Relaxed surfaces of LiCa (Pm-3m)

Miller indices refer to the conventional cell with roughly a = 4.0 Å. A slab's termination, or an adsorbate's site, needn't be the most stable one. Unless it was free, the lattice is the bulk crystal's, which may come from another functional.

A (110) slab (6 Ca and 6 Li atoms), relaxed in r2SCAN:
12
Lattice="4.0063 0 0 0 5.6658 0 0 0 29.1844" pbc="T T F"
Li 0 0 7.595
Ca 2.003 2.833 7.648
Ca 2.003 0 10.371
Li 0 2.833 10.365
Li 0 0 13.193
Ca 2.003 2.833 13.178
Ca 2.003 0 16.007
Li 0 2.833 15.992
Li 0 0 18.819
Ca 2.003 2.833 18.814
Ca 2.003 0 21.537
Li 0 2.833 21.589

A (100) slab (4 Ca and 4 Li atoms), relaxed in r2SCAN with the first 4 atoms held:
8
Lattice="4.0063 0 0 0 4.0063 0 0 0 29.042" pbc="T T F"
Li 0 0 11.516
Ca 2.003 2.003 13.519
Li 0 0 15.523
Ca 2.003 2.003 17.526
Li 0 0 7.357
Ca 2.003 2.003 9.546
Li 0 0 19.528
Ca 2.003 2.003 21.449

A (210) slab (18 Ca and 18 Li atoms), relaxed in r2SCAN:
36
Lattice="4.0063 0 0 0 17.9167 0 0 0 31.145" pbc="T T F"
Ca 2.003 16.801 7.724
Li 0 1.693 8.358
Li 0 10.209 8.454
Ca 2.003 13.221 9.349
Ca 2.003 4.433 9.388
Li 0 7.283 10.104
Li 0 15.958 10.239
Ca 2.003 0.849 11.041
Ca 2.003 9.889 11.283
Li 0 3.561 11.961
Li 0 12.55 12.078
Ca 2.003 6.276 12.855
Ca 2.003 15.206 12.896
Li 0 0.004 13.739
Li 0 8.917 13.877
Ca 2.003 2.7 14.619
Ca 2.003 11.641 14.756
Li 0 5.375 15.573
Li 0 14.333 15.573
Ca 2.003 17.026 16.389
Ca 2.003 8.05 16.526
Li 0 1.833 17.268
Li 0 10.746 17.406
Ca 2.003 13.461 18.249
Ca 2.003 4.474 18.29
Li 0 16.116 19.067
Li 0 7.189 19.184
Ca 2.003 0.861 19.862
Ca 2.003 9.901 20.104
Li 0 12.708 20.906
Li 0 3.467 21.041
Ca 2.003 6.317 21.757
Ca 2.003 15.445 21.796
Li 0 0.541 22.691
Li 0 9.057 22.787
Ca 2.003 11.865 23.421

A (221) slab (24 Ca and 24 Li atoms), relaxed in r2SCAN:
48
Lattice="8.9584 0 0 -3.5833 10.75 0 0 0 31.0452" pbc="T T F"
Li 0.142 0.061 7.68
Ca 0.588 3.518 8.322
Ca -1.028 8.295 8.37
Li 3.269 1.143 8.735
Li 1.905 6.572 9.079
Ca 4.667 4.461 9.423
Ca 2.583 9.908 9.517
Li 7.162 2.282 10.228
Li 5.187 7.803 10.192
Ca 0.879 0.272 10.877
Ca -0.913 5.67 11.044
Li 1.884 3.622 11.394
Li 0.012 8.951 11.507
Ca 4.449 1.503 12.143
Ca 2.686 6.858 12.251
Li 5.328 4.743 12.833
Li 3.546 10.164 12.813
Ca -0.883 2.679 13.476
Ca 6.253 8.065 13.516
Li 1.803 0.593 14.202
Li 0.009 5.982 14.291
Ca 2.682 3.878 14.873
Ca 0.896 9.262 14.864
Li 5.38 1.798 15.473
Li 3.578 7.16 15.572
Ca 6.277 5.08 16.172
Ca 4.479 10.446 16.181
Li -0.009 2.976 16.755
Li -1.803 8.365 16.843
Ca 2.705 0.893 17.529
Ca 0.883 6.28 17.569
Li 3.63 4.216 18.213
Li 1.829 9.545 18.232
Ca 6.273 2.1 18.794
Ca 4.509 7.455 18.902
Li 8.946 0.008 19.538
Li 7.074 5.336 19.651
Ca 0.913 3.288 20.001
Ca -0.879 8.686 20.168
Li 1.796 6.676 20.818
Li 3.772 1.156 20.853
Ca 2.792 9.801 21.528
Ca 4.292 4.497 21.622
Li 7.054 2.387 21.967
Li 5.689 7.815 22.31
Ca 1.028 0.663 22.676
Ca -0.588 5.44 22.723
Li -0.142 8.897 23.365
